Relaxed structures from a DFT study of O at the (11-23)[1-100] symmetric tilt grain boundary in hcp Ru

They can include metastable forms and reference structures, such as a clean host or a free molecule. Learned potentials proposed many of the starting structures, and made any amorphous part.

A slab (1 O and 156 Ru atoms, net moment 0.6 μB), relaxed in r2SCAN with the first 21 atoms held:
157
Lattice="7.0255 -5.8839 0 7.0255 5.8839 0 0 0 37.92" pbc="T T F"
Ru 7.97 -4.627 17.519
Ru 5.629 1.257 17.519
Ru 10.313 1.257 17.519
Ru 7.13 -2.144 17.993
Ru 4.789 3.74 17.993
Ru 9.473 3.74 17.993
Ru 3.472 0.247 18.628
Ru 8.156 0.247 18.628
Ru 12.84 0.247 18.628
Ru 4.683 -3.158 19.201
Ru 9.366 -3.158 19.201
Ru 7.024 2.726 19.201
Ru 1.205 0.25 19.782
Ru 5.889 0.25 19.782
Ru 10.573 0.25 19.782
Ru 6.915 -2.14 20.409
Ru 4.573 3.744 20.409
Ru 9.257 3.744 20.409
Ru 6.074 -4.626 20.891
Ru 3.732 1.258 20.891
Ru 8.415 1.258 20.891
Ru 7.197 -2.756 6.491
Ru 4.855 3.127 6.49
Ru 9.539 3.127 6.49
Ru 3.278 -0.302 6.942
Ru 7.962 -0.302 6.942
Ru 12.645 -0.302 6.942
Ru 4.871 -3.677 7.36
Ru 9.554 -3.677 7.36
Ru 7.213 2.206 7.36
Ru 5.604 -1.213 7.78
Ru 10.288 -1.213 7.78
Ru 7.946 4.671 7.78
Ru 7.22 -4.615 8.256
Ru 4.878 1.268 8.256
Ru 9.562 1.269 8.256
Ru 3.307 -2.156 8.79
Ru 7.991 -2.156 8.791
Ru 5.649 3.727 8.79
Ru 2.5 0.327 9.254
Ru 7.184 0.327 9.254
Ru 11.868 0.327 9.254
Ru 5.635 -3.074 9.742
Ru 10.319 -3.075 9.742
Ru 7.977 2.809 9.742
Ru 4.867 -0.603 10.242
Ru 9.55 -0.603 10.242
Ru 7.209 5.281 10.242
Ru 7.973 -4.013 10.745
Ru 5.631 1.87 10.745
Ru 10.315 1.87 10.745
Ru 2.511 -1.544 11.229
Ru 7.195 -1.544 11.229
Ru 11.878 -1.544 11.229
Ru 3.299 0.929 11.701
Ru 7.982 0.928 11.701
Ru 12.666 0.928 11.701
Ru 4.856 -2.475 12.198
Ru 9.539 -2.475 12.198
Ru 7.198 3.409 12.198
Ru 0.956 0.013 12.697
Ru 5.64 0.013 12.697
Ru 10.324 0.012 12.697
Ru 7.192 -3.4 13.188
Ru 4.851 2.484 13.188
Ru 9.534 2.484 13.188
Ru 3.294 -0.925 13.671
Ru 7.978 -0.925 13.671
Ru 12.661 -0.925 13.671
Ru 2.52 1.546 14.162
Ru 7.204 1.546 14.162
Ru 11.887 1.545 14.162
Ru 5.639 -1.873 14.659
Ru 10.322 -1.873 14.659
Ru 7.981 4.011 14.659
Ru 7.189 -5.273 15.127
Ru 4.847 0.611 15.127
Ru 9.531 0.611 15.127
Ru 7.988 -2.779 15.607
Ru 5.646 3.104 15.607
Ru 10.33 3.105 15.607
Ru 2.513 -0.327 16.122
Ru 7.196 -0.326 16.122
Ru 11.88 -0.327 16.122
Ru 5.647 -3.752 16.642
Ru 3.305 2.131 16.642
Ru 7.989 2.131 16.642
Ru 4.848 -1.286 17.17
Ru 9.532 -1.285 17.17
Ru 7.19 4.598 17.17
Ru 4.513 -1.284 21.236
Ru 9.197 -1.284 21.235
Ru 6.855 4.601 21.235
Ru 8.397 -3.751 21.763
Ru 6.054 2.133 21.763
Ru 10.738 2.132 21.765
Ru 2.165 -0.324 22.285
Ru 6.849 -0.324 22.285
Ru 11.532 -0.324 22.285
Ru 6.06 -2.779 22.797
Ru 3.718 3.105 22.796
Ru 8.402 3.105 22.798
Ru 6.857 -5.275 23.284
Ru 4.515 0.61 23.284
Ru 9.198 0.612 23.283
Ru 3.724 -1.867 23.749
Ru 8.407 -1.868 23.749
Ru 6.066 4.016 23.748
Ru 11.527 1.549 24.237
Ru 2.159 1.55 24.239
Ru 6.843 1.552 24.239
Ru 1.384 -0.918 24.733
Ru 6.069 -0.917 24.733
Ru 10.753 -0.919 24.729
Ru 6.853 -3.393 25.218
Ru 4.51 2.494 25.22
Ru 9.192 2.494 25.218
Ru 3.724 0.009 25.719
Ru 8.405 0.006 25.714
Ru 13.092 0.003 25.716
Ru 4.515 -2.473 26.212
Ru 9.193 -2.472 26.214
Ru 6.848 3.406 26.219
Ru 1.385 0.937 26.692
Ru 6.059 0.93 26.688
Ru 10.749 0.932 26.681
Ru 2.164 -1.533 27.179
Ru 6.84 -1.533 27.18
Ru 11.526 -1.541 27.176
Ru 6.077 -4.009 27.667
Ru 3.742 1.869 27.684
Ru 8.417 1.879 27.669
Ru 4.494 -0.594 28.182
Ru 9.189 -0.594 28.17
Ru 6.858 5.292 28.172
Ru 3.712 -3.088 28.627
Ru 8.39 -3.073 28.655
Ru 6.05 2.794 28.672
Ru 2.159 0.34 29.146
Ru 6.868 0.328 29.118
Ru 11.543 0.317 29.113
Ru 6.105 -2.134 29.661
Ru 10.797 -2.149 29.652
Ru 8.48 3.753 29.655
Ru 6.802 -4.601 30.132
Ru 9.182 1.28 30.122
Ru 4.482 1.282 30.208
Ru 3.735 -1.181 30.639
Ru 8.434 -1.176 30.572
Ru 6.085 4.694 30.552
Ru 4.473 -3.702 30.952
Ru 9.122 -3.653 30.975
Ru 6.915 2.22 30.979
Ru 1.298 -0.303 31.439
Ru 6.095 -0.311 31.403
Ru 10.753 -0.281 31.419
O 4.234 0.235 31.966

A slab (1 O and 156 Ru atoms, net moment 1.7 μB), relaxed in r2SCAN with the first 21 atoms held:
157
Lattice="7.0255 -5.8839 0 7.0255 5.8839 0 0 0 37.92" pbc="T T F"
Ru 7.97 -4.627 17.519
Ru 5.629 1.257 17.519
Ru 10.313 1.257 17.519
Ru 7.13 -2.144 17.993
Ru 4.789 3.74 17.993
Ru 9.473 3.74 17.993
Ru 3.472 0.247 18.628
Ru 8.156 0.247 18.628
Ru 12.84 0.247 18.628
Ru 4.683 -3.158 19.201
Ru 9.366 -3.158 19.201
Ru 7.024 2.726 19.201
Ru 1.205 0.25 19.782
Ru 5.889 0.25 19.782
Ru 10.573 0.25 19.782
Ru 6.915 -2.14 20.409
Ru 4.573 3.744 20.409
Ru 9.257 3.744 20.409
Ru 6.074 -4.626 20.891
Ru 3.732 1.258 20.891
Ru 8.415 1.258 20.891
Ru 7.197 -2.757 6.49
Ru 4.855 3.127 6.49
Ru 9.539 3.127 6.49
Ru 3.278 -0.302 6.942
Ru 7.962 -0.302 6.942
Ru 12.645 -0.302 6.942
Ru 4.871 -3.677 7.36
Ru 9.555 -3.677 7.36
Ru 7.213 2.206 7.36
Ru 5.604 -1.213 7.78
Ru 10.288 -1.213 7.78
Ru 7.946 4.671 7.78
Ru 7.22 -4.616 8.256
Ru 4.878 1.268 8.256
Ru 9.562 1.268 8.256
Ru 3.307 -2.156 8.79
Ru 7.991 -2.156 8.79
Ru 5.649 3.727 8.79
Ru 2.5 0.327 9.254
Ru 7.184 0.327 9.254
Ru 11.867 0.327 9.254
Ru 5.635 -3.075 9.742
Ru 10.319 -3.075 9.742
Ru 7.977 2.809 9.742
Ru 4.867 -0.603 10.242
Ru 9.55 -0.603 10.242
Ru 7.209 5.281 10.241
Ru 7.973 -4.014 10.745
Ru 5.631 1.87 10.745
Ru 10.315 1.87 10.745
Ru 2.511 -1.544 11.229
Ru 7.195 -1.544 11.229
Ru 11.878 -1.544 11.229
Ru 3.299 0.928 11.701
Ru 7.982 0.928 11.701
Ru 12.666 0.928 11.701
Ru 4.856 -2.475 12.198
Ru 9.539 -2.475 12.198
Ru 7.198 3.408 12.198
Ru 0.956 0.013 12.697
Ru 5.64 0.013 12.697
Ru 10.324 0.013 12.697
Ru 7.192 -3.4 13.188
Ru 4.851 2.484 13.188
Ru 9.534 2.484 13.188
Ru 3.294 -0.925 13.671
Ru 7.978 -0.925 13.671
Ru 12.661 -0.926 13.671
Ru 2.52 1.545 14.162
Ru 7.204 1.545 14.162
Ru 11.888 1.545 14.162
Ru 5.639 -1.873 14.659
Ru 10.322 -1.873 14.659
Ru 7.981 4.011 14.659
Ru 7.189 -5.273 15.127
Ru 4.847 0.611 15.127
Ru 9.531 0.611 15.127
Ru 7.988 -2.779 15.607
Ru 5.646 3.105 15.607
Ru 10.33 3.105 15.607
Ru 2.513 -0.327 16.122
Ru 7.197 -0.327 16.122
Ru 11.88 -0.327 16.122
Ru 5.647 -3.753 16.641
Ru 3.305 2.131 16.642
Ru 7.989 2.132 16.642
Ru 4.848 -1.285 17.17
Ru 9.532 -1.285 17.17
Ru 7.19 4.598 17.17
Ru 4.514 -1.284 21.237
Ru 9.198 -1.284 21.236
Ru 6.856 4.6 21.237
Ru 8.396 -3.752 21.765
Ru 6.054 2.133 21.765
Ru 10.738 2.132 21.764
Ru 2.166 -0.325 22.286
Ru 6.848 -0.323 22.284
Ru 11.533 -0.325 22.285
Ru 6.06 -2.779 22.797
Ru 3.719 3.106 22.798
Ru 8.402 3.106 22.799
Ru 6.857 -5.274 23.283
Ru 4.515 0.611 23.284
Ru 9.199 0.613 23.282
Ru 3.726 -1.866 23.747
Ru 8.407 -1.868 23.746
Ru 6.066 4.013 23.749
Ru 2.16 1.549 24.238
Ru 6.845 1.55 24.242
Ru 11.528 1.549 24.239
Ru 1.384 -0.923 24.735
Ru 6.067 -0.917 24.731
Ru 10.753 -0.919 24.73
Ru 6.852 -3.392 25.216
Ru 4.508 2.492 25.222
Ru 9.195 2.489 25.221
Ru 3.723 0.005 25.717
Ru 8.407 0.009 25.716
Ru 13.093 0.005 25.718
Ru 4.509 -2.481 26.215
Ru 9.201 -2.469 26.2
Ru 6.852 3.408 26.221
Ru 1.384 0.935 26.684
Ru 6.066 0.935 26.688
Ru 10.746 0.933 26.683
Ru 2.159 -1.532 27.186
Ru 6.848 -1.535 27.176
Ru 11.529 -1.532 27.174
Ru 6.076 -4.007 27.672
Ru 3.745 1.873 27.693
Ru 8.416 1.874 27.68
Ru 4.51 -0.591 28.167
Ru 9.189 -0.598 28.165
Ru 6.848 5.289 28.18
Ru 8.391 -3.068 28.626
Ru 3.724 -3.074 28.671
Ru 6.049 2.804 28.686
Ru 2.19 0.319 29.087
Ru 6.843 0.336 29.136
Ru 11.547 0.318 29.124
Ru 6.082 -2.133 29.643
Ru 10.772 -2.116 29.639
Ru 8.427 3.763 29.687
Ru 6.826 -4.608 30.138
Ru 9.168 1.278 30.142
Ru 4.48 1.232 30.201
Ru 3.744 -1.256 30.528
Ru 8.39 -1.21 30.58
Ru 6.09 4.686 30.561
Ru 4.501 -3.734 30.974
Ru 9.114 -3.623 30.998
Ru 6.873 2.169 30.988
Ru 10.745 -0.29 31.424
Ru 1.475 -0.201 31.416
Ru 6.16 -0.323 31.455
O 3.168 0.913 31.926

A slab (1 O and 156 Ru atoms, net moment 0.9 μB), relaxed in r2SCAN with the first 21 atoms held:
157
Lattice="7.0255 -5.8839 0 7.0255 5.8839 0 0 0 37.92" pbc="T T F"
Ru 7.97 -4.627 17.519
Ru 5.629 1.257 17.519
Ru 10.313 1.257 17.519
Ru 7.13 -2.144 17.993
Ru 4.789 3.74 17.993
Ru 9.473 3.74 17.993
Ru 3.472 0.247 18.628
Ru 8.156 0.247 18.628
Ru 12.84 0.247 18.628
Ru 4.683 -3.158 19.201
Ru 9.366 -3.158 19.201
Ru 7.024 2.726 19.201
Ru 1.205 0.25 19.782
Ru 5.889 0.25 19.782
Ru 10.573 0.25 19.782
Ru 6.915 -2.14 20.409
Ru 4.573 3.744 20.409
Ru 9.257 3.744 20.409
Ru 6.074 -4.626 20.891
Ru 3.732 1.258 20.891
Ru 8.415 1.258 20.891
O 3.598 1.431 5.825
Ru 7.158 -2.759 6.485
Ru 4.779 3.026 6.491
Ru 9.59 3.189 6.506
Ru 3.316 -0.25 6.842
Ru 7.949 -0.298 6.942
Ru 12.649 -0.321 6.925
Ru 9.502 -3.674 7.336
Ru 4.852 -3.67 7.357
Ru 7.223 2.224 7.353
Ru 5.6 -1.209 7.784
Ru 10.289 -1.199 7.781
Ru 7.962 4.684 7.779
Ru 9.55 1.269 8.246
Ru 7.209 -4.628 8.265
Ru 4.897 1.274 8.33
Ru 3.318 -2.163 8.812
Ru 7.971 -2.165 8.78
Ru 5.656 3.737 8.782
Ru 2.508 0.32 9.249
Ru 11.872 0.326 9.24
Ru 7.18 0.339 9.257
Ru 5.638 -3.071 9.747
Ru 7.98 2.814 9.735
Ru 10.304 -3.066 9.756
Ru 4.864 -0.609 10.25
Ru 9.546 -0.601 10.232
Ru 7.205 5.28 10.236
Ru 7.977 -4.015 10.746
Ru 5.632 1.869 10.748
Ru 10.314 1.872 10.746
Ru 2.508 -1.542 11.228
Ru 7.198 -1.546 11.226
Ru 11.88 -1.541 11.227
Ru 3.296 0.928 11.698
Ru 7.983 0.928 11.698
Ru 12.664 0.925 11.7
Ru 4.855 -2.479 12.204
Ru 9.54 -2.474 12.198
Ru 7.198 3.409 12.2
Ru 0.954 0.013 12.697
Ru 5.64 0.012 12.698
Ru 10.323 0.013 12.695
Ru 7.194 -3.4 13.185
Ru 4.851 2.485 13.188
Ru 9.534 2.483 13.189
Ru 3.294 -0.923 13.672
Ru 7.978 -0.924 13.671
Ru 12.661 -0.924 13.671
Ru 2.52 1.546 14.162
Ru 7.204 1.547 14.162
Ru 11.887 1.547 14.163
Ru 5.64 -1.873 14.658
Ru 10.321 -1.872 14.66
Ru 7.98 4.011 14.658
Ru 7.189 -5.272 15.127
Ru 4.847 0.612 15.127
Ru 9.531 0.612 15.126
Ru 7.988 -2.781 15.606
Ru 5.646 3.104 15.607
Ru 10.33 3.104 15.607
Ru 2.513 -0.327 16.122
Ru 7.196 -0.327 16.122
Ru 11.88 -0.328 16.122
Ru 5.647 -3.753 16.641
Ru 3.305 2.132 16.641
Ru 7.99 2.131 16.642
Ru 4.848 -1.285 17.17
Ru 9.532 -1.286 17.171
Ru 7.19 4.598 17.17
Ru 4.514 -1.284 21.236
Ru 9.197 -1.284 21.236
Ru 6.855 4.6 21.236
Ru 8.396 -3.751 21.764
Ru 6.054 2.133 21.765
Ru 10.738 2.133 21.764
Ru 2.165 -0.325 22.285
Ru 6.849 -0.325 22.285
Ru 11.533 -0.325 22.285
Ru 6.061 -2.779 22.797
Ru 3.719 3.105 22.798
Ru 8.402 3.105 22.797
Ru 6.857 -5.274 23.284
Ru 4.515 0.61 23.284
Ru 9.199 0.61 23.284
Ru 3.724 -1.869 23.748
Ru 8.408 -1.869 23.748
Ru 6.066 4.015 23.748
Ru 2.16 1.55 24.238
Ru 6.844 1.55 24.238
Ru 11.527 1.55 24.238
Ru 1.385 -0.917 24.731
Ru 6.068 -0.917 24.731
Ru 10.752 -0.917 24.731
Ru 6.853 -3.392 25.219
Ru 4.511 2.492 25.219
Ru 9.194 2.492 25.219
Ru 3.724 0.007 25.718
Ru 8.407 0.007 25.718
Ru 13.091 0.007 25.718
Ru 4.51 -2.476 26.213
Ru 9.194 -2.477 26.213
Ru 6.852 3.407 26.213
Ru 1.381 0.932 26.688
Ru 6.065 0.932 26.688
Ru 10.749 0.932 26.688
Ru 2.16 -1.534 27.177
Ru 6.843 -1.534 27.177
Ru 11.527 -1.534 27.177
Ru 6.079 -4.006 27.675
Ru 3.737 1.878 27.675
Ru 8.421 1.878 27.675
Ru 4.506 -0.596 28.173
Ru 9.189 -0.596 28.173
Ru 6.848 5.287 28.173
Ru 3.713 -3.075 28.662
Ru 8.397 -3.075 28.662
Ru 6.055 2.809 28.662
Ru 2.178 0.325 29.124
Ru 6.861 0.325 29.124
Ru 11.545 0.325 29.124
Ru 6.092 -2.137 29.664
Ru 10.775 -2.137 29.664
Ru 8.433 3.747 29.664
Ru 6.817 -4.616 30.136
Ru 4.475 1.268 30.136
Ru 9.159 1.268 30.136
Ru 3.74 -1.195 30.556
Ru 8.424 -1.195 30.556
Ru 6.082 4.689 30.556
Ru 4.489 -3.705 30.974
Ru 9.173 -3.705 30.974
Ru 6.831 2.179 30.974
Ru 1.385 -0.273 31.426
Ru 6.068 -0.273 31.427
Ru 10.752 -0.273 31.426

A slab (1 O and 155 Ru atoms, net moment 1 μB), relaxed in r2SCAN with the first 21 atoms held:
156
Lattice="7.0255 -5.8839 0 7.0255 5.8839 0 0 0 37.92" pbc="T T F"
Ru 7.97 -4.627 17.519
Ru 5.629 1.257 17.519
Ru 10.313 1.257 17.519
Ru 7.13 -2.144 17.993
Ru 4.789 3.74 17.993
Ru 9.473 3.74 17.993
Ru 3.472 0.247 18.628
Ru 8.156 0.247 18.628
Ru 12.84 0.247 18.628
Ru 4.683 -3.158 19.201
Ru 9.366 -3.158 19.201
Ru 7.024 2.726 19.201
Ru 1.205 0.25 19.782
Ru 5.889 0.25 19.782
Ru 10.573 0.25 19.782
Ru 6.915 -2.14 20.409
Ru 4.573 3.744 20.409
Ru 9.257 3.744 20.409
Ru 6.074 -4.626 20.891
Ru 3.732 1.258 20.891
Ru 8.415 1.258 20.891
Ru 7.197 -2.756 6.491
Ru 4.855 3.127 6.49
Ru 9.539 3.127 6.491
Ru 3.278 -0.302 6.942
Ru 7.962 -0.302 6.942
Ru 12.645 -0.302 6.942
Ru 4.871 -3.677 7.36
Ru 9.555 -3.677 7.36
Ru 7.213 2.206 7.36
Ru 5.604 -1.213 7.78
Ru 10.288 -1.213 7.78
Ru 7.946 4.671 7.78
Ru 7.22 -4.615 8.256
Ru 4.878 1.268 8.256
Ru 9.562 1.268 8.256
Ru 3.307 -2.156 8.79
Ru 7.991 -2.156 8.79
Ru 5.649 3.727 8.79
Ru 2.5 0.327 9.254
Ru 7.184 0.327 9.254
Ru 11.867 0.327 9.254
Ru 5.635 -3.074 9.742
Ru 10.319 -3.075 9.742
Ru 7.977 2.809 9.742
Ru 4.867 -0.603 10.242
Ru 9.55 -0.603 10.242
Ru 7.209 5.281 10.242
Ru 7.973 -4.013 10.745
Ru 5.631 1.87 10.745
Ru 10.315 1.87 10.745
Ru 2.511 -1.544 11.229
Ru 7.195 -1.544 11.229
Ru 11.878 -1.544 11.229
Ru 3.299 0.928 11.701
Ru 7.982 0.928 11.701
Ru 12.666 0.928 11.701
Ru 4.856 -2.475 12.198
Ru 9.539 -2.475 12.198
Ru 7.197 3.408 12.198
Ru 0.956 0.013 12.697
Ru 5.64 0.013 12.697
Ru 10.324 0.013 12.697
Ru 7.192 -3.4 13.188
Ru 4.851 2.484 13.188
Ru 9.534 2.484 13.188
Ru 3.294 -0.925 13.671
Ru 7.978 -0.925 13.671
Ru 12.661 -0.925 13.671
Ru 2.52 1.546 14.162
Ru 7.204 1.546 14.162
Ru 11.887 1.545 14.162
Ru 5.639 -1.873 14.658
Ru 10.322 -1.873 14.659
Ru 7.981 4.011 14.659
Ru 7.189 -5.273 15.127
Ru 4.847 0.611 15.127
Ru 9.531 0.611 15.127
Ru 7.988 -2.779 15.607
Ru 5.646 3.104 15.606
Ru 10.33 3.105 15.607
Ru 2.513 -0.327 16.122
Ru 7.196 -0.327 16.122
Ru 11.88 -0.327 16.122
Ru 5.647 -3.752 16.642
Ru 3.305 2.131 16.642
Ru 7.989 2.132 16.642
Ru 4.848 -1.285 17.17
Ru 9.532 -1.285 17.171
Ru 7.19 4.598 17.17
Ru 4.513 -1.284 21.234
Ru 9.196 -1.283 21.235
Ru 6.856 4.599 21.234
Ru 8.396 -3.75 21.763
Ru 6.054 2.132 21.768
Ru 10.738 2.133 21.765
Ru 2.164 -0.325 22.283
Ru 6.849 -0.325 22.287
Ru 11.532 -0.325 22.282
Ru 6.06 -2.774 22.797
Ru 3.718 3.105 22.795
Ru 8.4 3.103 22.798
Ru 6.855 -5.274 23.285
Ru 4.515 0.608 23.288
Ru 9.197 0.61 23.282
Ru 3.722 -1.868 23.745
Ru 8.408 -1.871 23.749
Ru 6.064 4.012 23.743
Ru 2.163 1.549 24.238
Ru 6.843 1.549 24.246
Ru 11.526 1.55 24.238
Ru 1.382 -0.917 24.727
Ru 6.071 -0.916 24.74
Ru 10.75 -0.922 24.728
Ru 6.853 -3.391 25.222
Ru 4.511 2.492 25.212
Ru 9.191 2.49 25.218
Ru 3.727 0.009 25.719
Ru 8.404 0.008 25.716
Ru 13.089 0.016 25.711
Ru 4.512 -2.473 26.205
Ru 9.195 -2.478 26.208
Ru 6.847 3.411 26.208
Ru 1.388 0.932 26.684
Ru 6.065 0.929 26.732
Ru 10.744 0.932 26.675
Ru 2.159 -1.533 27.156
Ru 6.844 -1.521 27.203
Ru 11.528 -1.532 27.164
Ru 6.082 -3.99 27.685
Ru 3.748 1.867 27.692
Ru 8.392 1.866 27.68
Ru 4.502 -0.622 28.193
Ru 9.178 -0.588 28.175
Ru 6.851 5.29 28.151
Ru 3.71 -3.078 28.624
Ru 6.044 2.828 28.636
Ru 8.404 -3.074 28.657
Ru 2.175 0.325 29.119
Ru 11.535 0.329 29.11
Ru 6.848 0.303 29.214
Ru 10.738 -2.134 29.635
Ru 8.481 3.743 29.639
Ru 6.105 -2.186 29.652
Ru 6.821 -4.633 30.129
Ru 9.214 1.257 30.115
Ru 4.411 1.277 30.153
Ru 8.506 -1.244 30.519
Ru 3.657 -1.298 30.558
Ru 6.067 4.715 30.559
Ru 4.489 -3.714 30.939
Ru 9.161 -3.739 30.976
Ru 6.873 2.369 30.979
O 6.027 0.594 31.074
Ru 1.365 -0.29 31.425
Ru 10.81 -0.29 31.436

A slab (1 O and 155 Ru atoms, net moment 1 μB), relaxed in r2SCAN with the first 21 atoms held:
156
Lattice="7.0255 -5.8839 0 7.0255 5.8839 0 0 0 37.92" pbc="T T F"
Ru 7.97 -4.627 17.519
Ru 5.629 1.257 17.519
Ru 10.313 1.257 17.519
Ru 7.13 -2.144 17.993
Ru 4.789 3.74 17.993
Ru 9.473 3.74 17.993
Ru 3.472 0.247 18.628
Ru 8.156 0.247 18.628
Ru 12.84 0.247 18.628
Ru 4.683 -3.158 19.201
Ru 9.366 -3.158 19.201
Ru 7.024 2.726 19.201
Ru 1.205 0.25 19.782
Ru 5.889 0.25 19.782
Ru 10.573 0.25 19.782
Ru 6.915 -2.14 20.409
Ru 4.573 3.744 20.409
Ru 9.257 3.744 20.409
Ru 6.074 -4.626 20.891
Ru 3.732 1.258 20.891
Ru 8.415 1.258 20.891
Ru 7.197 -2.757 6.491
Ru 4.855 3.127 6.491
Ru 9.539 3.127 6.491
Ru 3.278 -0.302 6.942
Ru 7.962 -0.302 6.942
Ru 12.645 -0.302 6.942
Ru 4.871 -3.678 7.36
Ru 9.555 -3.678 7.36
Ru 7.213 2.206 7.36
Ru 5.604 -1.213 7.78
Ru 10.288 -1.213 7.78
Ru 7.946 4.671 7.78
Ru 7.22 -4.616 8.256
Ru 4.878 1.268 8.256
Ru 9.562 1.268 8.256
Ru 3.307 -2.156 8.79
Ru 7.991 -2.156 8.79
Ru 5.649 3.727 8.79
Ru 2.5 0.327 9.254
Ru 7.184 0.327 9.254
Ru 11.867 0.327 9.254
Ru 5.635 -3.075 9.742
Ru 10.319 -3.075 9.742
Ru 7.977 2.809 9.742
Ru 4.867 -0.603 10.242
Ru 9.55 -0.603 10.242
Ru 7.209 5.281 10.242
Ru 7.973 -4.014 10.745
Ru 5.631 1.87 10.745
Ru 10.315 1.87 10.745
Ru 2.511 -1.544 11.229
Ru 7.195 -1.544 11.229
Ru 11.878 -1.544 11.229
Ru 3.299 0.928 11.701
Ru 7.982 0.928 11.701
Ru 12.666 0.928 11.701
Ru 4.856 -2.476 12.198
Ru 9.539 -2.476 12.198
Ru 7.197 3.408 12.199
Ru 0.956 0.013 12.697
Ru 5.64 0.013 12.697
Ru 10.324 0.013 12.697
Ru 7.192 -3.4 13.188
Ru 4.851 2.484 13.188
Ru 9.534 2.484 13.188
Ru 3.294 -0.926 13.671
Ru 7.978 -0.926 13.671
Ru 12.661 -0.926 13.671
Ru 2.52 1.545 14.162
Ru 7.204 1.546 14.162
Ru 11.887 1.545 14.162
Ru 5.639 -1.873 14.659
Ru 10.322 -1.873 14.658
Ru 7.981 4.011 14.659
Ru 7.189 -5.273 15.127
Ru 4.847 0.611 15.127
Ru 9.531 0.611 15.127
Ru 7.988 -2.779 15.607
Ru 5.646 3.105 15.607
Ru 10.33 3.105 15.607
Ru 2.513 -0.327 16.122
Ru 7.196 -0.327 16.122
Ru 11.88 -0.327 16.122
Ru 5.647 -3.753 16.641
Ru 3.305 2.131 16.642
Ru 7.989 2.131 16.642
Ru 4.848 -1.286 17.171
Ru 9.532 -1.285 17.171
Ru 7.19 4.598 17.17
Ru 4.513 -1.284 21.235
Ru 9.198 -1.284 21.236
Ru 6.855 4.599 21.235
Ru 8.396 -3.75 21.764
Ru 6.055 2.134 21.766
Ru 10.738 2.133 21.763
Ru 2.163 -0.324 22.285
Ru 6.849 -0.326 22.284
Ru 11.533 -0.327 22.284
Ru 6.06 -2.784 22.802
Ru 3.719 3.104 22.798
Ru 8.4 3.106 22.796
Ru 6.857 -5.268 23.284
Ru 4.515 0.61 23.287
Ru 9.198 0.609 23.282
Ru 3.723 -1.865 23.747
Ru 8.409 -1.869 23.747
Ru 6.065 4.017 23.744
Ru 2.161 1.549 24.237
Ru 6.843 1.552 24.239
Ru 11.525 1.556 24.237
Ru 1.383 -0.917 24.729
Ru 6.069 -0.914 24.737
Ru 10.753 -0.916 24.728
Ru 6.849 -3.387 25.226
Ru 4.51 2.476 25.224
Ru 9.196 2.488 25.215
Ru 3.725 0 25.723
Ru 8.405 0.008 25.718
Ru 13.084 0.007 25.721
Ru 4.516 -2.485 26.21
Ru 9.19 -2.476 26.205
Ru 6.847 3.409 26.203
Ru 1.381 0.932 26.684
Ru 6.066 0.928 26.697
Ru 10.75 0.935 26.683
Ru 2.155 -1.541 27.17
Ru 6.84 -1.535 27.192
Ru 11.526 -1.527 27.17
Ru 6.085 -3.99 27.706
Ru 3.724 1.88 27.673
Ru 8.406 1.869 27.668
Ru 6.85 5.287 28.145
Ru 4.514 -0.607 28.183
Ru 9.201 -0.604 28.162
Ru 3.698 -3.077 28.646
Ru 6.057 2.8 28.647
Ru 8.421 -3.072 28.67
Ru 2.132 0.335 29.122
Ru 11.533 0.32 29.12
Ru 6.807 0.33 29.171
Ru 8.422 3.747 29.635
Ru 6.068 -2.119 29.709
Ru 10.771 -2.123 29.662
Ru 4.486 1.283 30.061
Ru 9.128 1.273 30.12
Ru 6.831 -4.575 30.238
Ru 3.649 -1.2 30.532
Ru 8.49 -1.194 30.503
Ru 6.089 4.684 30.524
Ru 9.254 -3.75 30.988
Ru 11.494 2.14 30.959
Ru 6.853 2.205 30.954
Ru 1.395 -0.324 31.447
Ru 10.735 -0.272 31.418
O 6.275 -3.093 31.486
